Relaxed surfaces of ZrN (Fm-3m)

Miller indices refer to the conventional cell with roughly a = 4.6 Å. A slab's termination, or an adsorbate's site, needn't be the most stable one. Unless it was free, the lattice is the bulk crystal's, which may come from another functional.

A (100) slab with CO added as an adsorbate (CN16OZr16), relaxed in RPBE with the first 16 atoms held:
34
Lattice="6.5316 0 0 0 6.5316 0 0 0 21.9278" pbc="T T F"
N 1.633 1.633 6.203
N 4.899 1.633 6.203
N 1.633 4.899 6.203
N 4.899 4.899 6.203
Zr 0 0 6.367
Zr 3.266 0 6.367
Zr 0 3.266 6.367
Zr 3.266 3.266 6.367
N 0 0 8.529
N 3.266 0 8.529
N 0 3.266 8.529
N 3.266 3.266 8.529
Zr 1.633 1.633 8.583
Zr 4.899 1.633 8.583
Zr 1.633 4.899 8.583
Zr 4.899 4.899 8.583
Zr 0.023 0.023 10.846
Zr 3.243 0.023 10.846
Zr 0.023 3.243 10.846
Zr 3.243 3.243 10.846
N 1.633 1.633 10.866
N 4.899 1.633 10.92
N 1.633 4.899 10.92
N 4.899 4.899 10.909
Zr 4.899 4.899 13.049
Zr 4.899 1.633 13.076
Zr 1.633 4.899 13.076
Zr 1.633 1.633 13.187
N 3.294 3.294 13.176
N 6.504 3.294 13.176
N 3.294 6.504 13.176
N 6.504 6.504 13.176
C 1.635 1.628 15.507
O 1.636 1.624 16.671

A (100) slab with CO added as an adsorbate (CN16OZr16), relaxed in RPBE with the first 16 atoms held:
34
Lattice="6.5316 0 0 0 6.5316 0 0 0 21.9278" pbc="T T F"
N 1.633 1.633 6.203
N 4.899 1.633 6.203
N 1.633 4.899 6.203
N 4.899 4.899 6.203
Zr 0 0 6.367
Zr 3.266 0 6.367
Zr 0 3.266 6.367
Zr 3.266 3.266 6.367
N 0 0 8.529
N 3.266 0 8.529
N 0 3.266 8.529
N 3.266 3.266 8.529
Zr 1.633 1.633 8.583
Zr 4.899 1.633 8.583
Zr 1.633 4.899 8.583
Zr 4.899 4.899 8.583
Zr 3.267 0.038 10.845
Zr 6.522 0.033 10.848
Zr 3.267 3.228 10.845
Zr 6.522 3.232 10.847
N 1.644 1.633 10.933
N 4.883 1.633 10.91
N 1.635 4.899 10.912
N 4.895 4.899 10.933
N 0.015 3.366 13.105
Zr 1.639 4.899 13.055
Zr 4.894 4.898 13.074
N 0.015 6.431 13.105
Zr 1.54 1.632 13.213
Zr 4.975 1.633 13.231
N 3.256 3.293 13.179
N 3.256 6.504 13.179
C 6.316 1.634 15.049
O 0.864 1.634 15.599
